Relaxed crystal structures

LiCo2(PO4)2 (C2), relaxed in r2SCAN+U:
{"group": "C2", "cell": {"a": 6.648, "b": 7.659, "c": 6.757, "beta": 90.38}, "sites": [["Li", "2a", 0, 0, 0], ["Co", "2a", 0, 0.5209, 0], ["Co", "2b", 0, 0.0064, 0.5], ["P", "4c", 0.2522, 0.7604, 0.7493], ["O", "4c", 0.0482, 0.6684, 0.7909], ["O", "4c", 0.0734, 0.1292, 0.2482], ["O", "4c", 0.223, 0.386, 0.0678], ["O", "4c", 0.2366, 0.8619, 0.5588]]}

LiCo(SO4)2 (C2/m), relaxed in r2SCAN+U:
{"group": "C2/m", "cell": {"a": 7.828, "b": 5.195, "c": 6.49, "beta": 88.22}, "sites": [["Co", "2a", 0, 0, 0], ["Li", "2c", 0, 0, 0.5], ["S", "4i", 0.3464, 0, 0.2358], ["O", "4i", 0.2426, 0, 0.0469], ["O", "4i", 0.2443, 0, 0.4233], ["O", "8j", 0.4588, 0.2332, 0.2253]]}

LiCo(SO4)2 (C2/m), relaxed in PBE+U:
{"group": "C2/m", "cell": {"a": 7.991, "b": 5.255, "c": 6.885, "beta": 86.42}, "sites": [["Co", "2a", 0, 0, 0], ["Li", "2c", 0, 0, 0.5], ["S", "4i", 0.3389, 0, 0.2284], ["O", "4i", 0.2387, 0, 0.0499], ["O", "4i", 0.2344, 0, 0.4089], ["O", "8j", 0.4496, 0.2326, 0.2178]]}

LiCo(SO4)2 (P-4), relaxed in r2SCAN+U:
{"group": "P-4", "cell": {"a": 4.72, "c": 7.863}, "sites": [["Co", "1a", 0, 0, 0], ["Li", "1d", 0.5, 0.5, 0.5], ["S", "2g", 0, 0.5, 0.2523], ["O", "4h", 0.1464, 0.2878, 0.1352], ["O", "4h", 0.2156, 0.6449, 0.3485]]}

LiCoP2O7 (C2), relaxed in r2SCAN+U:
{"group": "C2", "cell": {"a": 6.514, "b": 8.073, "c": 4.483, "beta": 104.39}, "sites": [["Co", "2a", 0, 0.31, 0], ["Li", "2a", 0, 0.6867, 0], ["P", "4c", 0.2075, -0.0251, 0.4105], ["O", "2b", 0, -0.0924, 0.5], ["O", "4c", 0.3745, 0.9932, 0.7147], ["O", "4c", 0.1664, 0.1425, 0.2557], ["O", "4c", 0.2471, 0.84, 0.1945]]}
